Relaxed structures from a DFT study of the aqueous equilibrium [TiOF3(OH)]²⁻ + HF ⇌ [TiOF4]²⁻ + H2O

They can include metastable forms and fragments. Learned potentials proposed many of the starting structures.

A dissolved species (4 F, 1 O and 1 Ti atoms, charge -2, singlet), relaxed in B3LYP-D4 in a continuum of water:
6
pbc="F F F"
Ti 0.035 -0.013 0.044
F 0.293 -1.397 -1.256
F 1.095 1.087 -1.111
F -1.626 -0.879 0.44
F -0.841 1.609 0.562
O 1.045 -0.406 1.321

A dissolved species (4 F, 2 H, 2 O and 1 Ti atoms, charge -2, singlet), relaxed in B3LYP-D4 in a continuum of water:
9
pbc="F F F"
Ti -0.177 0.232 0.087
F 0.534 1.965 -0.369
F -1.911 1.065 0.171
F -0.02 0.571 1.944
F -0.529 -0.117 -1.751
O -0.802 -1.527 0.505
O 1.645 -0.398 -0.049
H 2.271 0.303 -0.285
H -1.012 -2.093 -0.253

A dissolved species (4 F, 2 H, 2 O and 1 Ti atoms, charge -2, singlet), relaxed in B3LYP-D4 in a continuum of water:
9
pbc="F F F"
Ti 0.275 -0.212 -0.261
F 1.905 0.732 -0.062
F -1.386 -1.066 -0.629
F 1.168 -1.902 -0.314
F 0.533 -0.077 -2.169
O 0.118 -0.528 1.644
O -0.659 1.462 -0.143
H -0.33 0.183 2.125
H -1.624 1.406 -0.191

A dissolved species (4 F, 2 H, 2 O and 1 Ti atoms, charge -2, singlet), relaxed in B3LYP-D4 in a continuum of water:
9
pbc="F F F"
Ti 0.059 0.126 0.079
F 1.479 0.391 1.299
F -0.372 1.964 0.183
F -1.507 -0.189 -0.961
F 0.632 -1.669 -0.21
O -1.018 -0.381 1.625
O 1.115 0.585 -1.494
H -1.921 -0.65 1.402
H 1.534 -0.177 -1.921

A dissolved species with 12 outer waters (4 F, 24 H, 13 O and 1 Ti atoms, charge -2, singlet), relaxed in B3LYP-D4 in a continuum of water:
42
pbc="F F F"
Ti -1.234 0.103 -1.17
F -1.141 -1.371 -2.379
F 0.041 0.96 -2.291
F -3.06 -0.354 -0.908
F -1.771 1.885 -0.662
O -0.401 -0.453 0.178
O 2.677 1.193 -1.769
H 1.726 1.142 -2.013
H 2.721 1.908 -1.088
O 0.053 3.308 0.848
H -0.549 2.954 0.162
H 0.05 2.585 1.521
O 0.107 1.032 2.452
H 1.089 0.995 2.511
H -0.098 0.459 1.676
O -3.192 -3.129 2.253
H -3.404 -4.031 2.536
H -3.501 -3.076 1.31
O -2.787 1.785 1.949
H -2.522 1.843 1.009
H -1.948 1.604 2.404
O 2.675 3.04 0.274
H 1.711 3.234 0.427
H 3.117 3.9 0.208
O -1.732 -3.918 -1.765
H -1.947 -4.388 -2.585
H -1.465 -3.015 -2.052
O 2.357 -0.885 0.103
H 2.591 -0.242 -0.604
H 1.376 -0.813 0.145
O 4.236 1.838 -3.941
H 3.684 1.595 -3.158
H 4.976 1.212 -3.922
O 2.898 0.933 2.152
H 2.949 1.738 1.592
H 2.787 0.21 1.49
O -3.9 -2.873 -0.364
H -3.199 -3.362 -0.855
H -3.682 -1.933 -0.547
O -0.448 -2.757 1.741
H -1.395 -2.904 1.955
H -0.446 -1.953 1.178

A dissolved species with 12 outer waters (4 F, 24 H, 13 O and 1 Ti atoms, charge -2, singlet), relaxed in B3LYP-D4 in a continuum of water:
42
pbc="F F F"
Ti 1.259 0.253 -1.975
F 2.784 -0.781 -2.514
F 2.339 1.769 -2.208
F 0.222 -1.084 -2.853
F -0.241 1.405 -2.255
O 1.179 -0.051 -0.316
O -0.997 3.094 -0.263
H -0.654 2.503 -0.968
H -0.391 2.975 0.506
O 1.737 -1.44 3.402
H 2.389 -0.85 3.808
H 2.139 -1.717 2.54
O -3.748 0.969 -2.412
H -4.7 0.863 -2.556
H -3.66 1.268 -1.466
O 4.669 -1.534 -0.741
H 4.033 -1.262 -1.443
H 5.174 -2.264 -1.131
O -0.196 0.039 2.037
H 0.236 -0.015 1.149
H 0.409 -0.473 2.623
O 0.57 2.706 2.012
H 1.486 2.49 1.731
H 0.198 1.81 2.183
O -3.39 1.778 0.148
H -2.529 2.258 0.075
H -3.193 0.962 0.671
O 2.465 -2.161 0.881
H 3.344 -2.062 0.454
H 1.933 -1.46 0.434
O -2.843 -0.508 1.586
H -1.889 -0.376 1.804
H -2.853 -1.271 0.96
O 2.983 1.514 1.113
H 2.394 0.915 0.596
H 3.291 0.971 1.854
O -2.447 -1.454 -2.62
H -2.887 -0.571 -2.565
H -1.488 -1.27 -2.722
O -2.801 -2.624 -0.204
H -2.687 -2.215 -1.104
H -3.643 -3.102 -0.25

A dissolved species with 12 outer waters (4 F, 26 H, 14 O and 1 Ti atoms, charge -2, singlet), relaxed in B3LYP-D4 in a continuum of water:
45
pbc="F F F"
Ti -0.05 0.936 0.036
F 1.556 2.071 -0.066
F -1.079 2.49 -0.363
F -0.274 1.38 1.863
F 0.139 0.667 -1.842
O -1.485 -0.273 0.076
O 1.203 -0.492 0.465
H 2.133 -0.228 0.53
H -1.547 -0.978 -0.619
O -4.412 1.889 2.704
H -5.182 1.323 2.869
H -4.179 1.733 1.752
O 3.959 3.12 -3.184
H 3.908 2.308 -2.617
H 3.695 2.822 -4.068
O -3.639 1.469 0.116
H -2.998 2.176 -0.089
H -3.043 0.685 0.129
O 1.12 -2.717 -1.071
H 1.139 -3.469 -0.436
H 1.161 -1.91 -0.491
O 3.677 1.007 -1.466
H 2.957 1.391 -0.921
H 3.227 0.298 -1.982
O -2.097 0.837 3.825
H -2.936 1.231 3.488
H -1.422 1.109 3.168
O 2.115 -0.803 -2.942
H 1.351 -0.264 -2.638
H 1.993 -1.642 -2.458
O -2.157 -1.58 2.41
H -1.977 -1.141 1.544
H -2.203 -0.817 3.032
O 0.54 -2.267 2.457
H 0.82 -1.607 1.775
H -0.429 -2.107 2.541
O 1.038 -4.54 1.043
H 0.807 -3.765 1.622
H 0.237 -5.085 1.02
O 1.755 4.219 -1.773
H 1.619 3.481 -1.143
H 2.507 3.916 -2.326
O -1.488 -2.326 -1.737
H -0.53 -2.536 -1.581
H -1.532 -2.012 -2.653

A dissolved species with 12 outer waters (4 F, 26 H, 14 O and 1 Ti atoms, charge -2, singlet), relaxed in B3LYP-D4 in a continuum of water:
45
pbc="F F F"
Ti -0.217 0.995 -0.793
F 0.764 2.389 -1.706
F -1.831 1.935 -1.269
F -0.249 2.002 0.813
F -0.332 0.093 -2.475
O -1.147 -0.455 0.013
O 1.475 0.21 -0.351
H 2.315 0.681 -0.551
H -1.033 -1.351 -0.39
O 1.977 -2.304 -1.187
H 2.369 -2.741 -0.397
H 1.8 -1.374 -0.879
O -0.678 -2.932 -1.115
H 0.306 -2.806 -1.164
H -0.808 -3.645 -0.472
O 3.979 1.344 -0.974
H 3.698 1.444 -1.918
H 4.612 0.61 -0.977
O 2.871 -3.217 1.305
H 2.319 -3.945 1.628
H 2.47 -2.395 1.697
O 2.746 1.643 -3.406
H 2.505 0.709 -3.601
H 1.983 1.973 -2.88
O -3.794 -0.295 0.548
H -4.001 -1.141 0.973
H -2.822 -0.347 0.338
O -1.462 1.783 3.237
H -2.413 1.829 2.992
H -0.997 1.948 2.389
O -4.042 1.827 2.21
H -4.887 1.808 2.683
H -4.024 1.01 1.643
O 1.771 -0.989 -3.748
H 2.112 -1.575 -3.047
H 0.942 -0.638 -3.352
O 1.831 -0.845 2.147
H 1.719 -0.429 1.254
H 0.906 -0.916 2.479
O -0.902 -0.923 2.711
H -1.116 -0.029 3.062
H -1.023 -0.805 1.736
O -3.308 3.677 0.198
H -2.754 3.07 -0.338
H -3.63 3.113 0.932
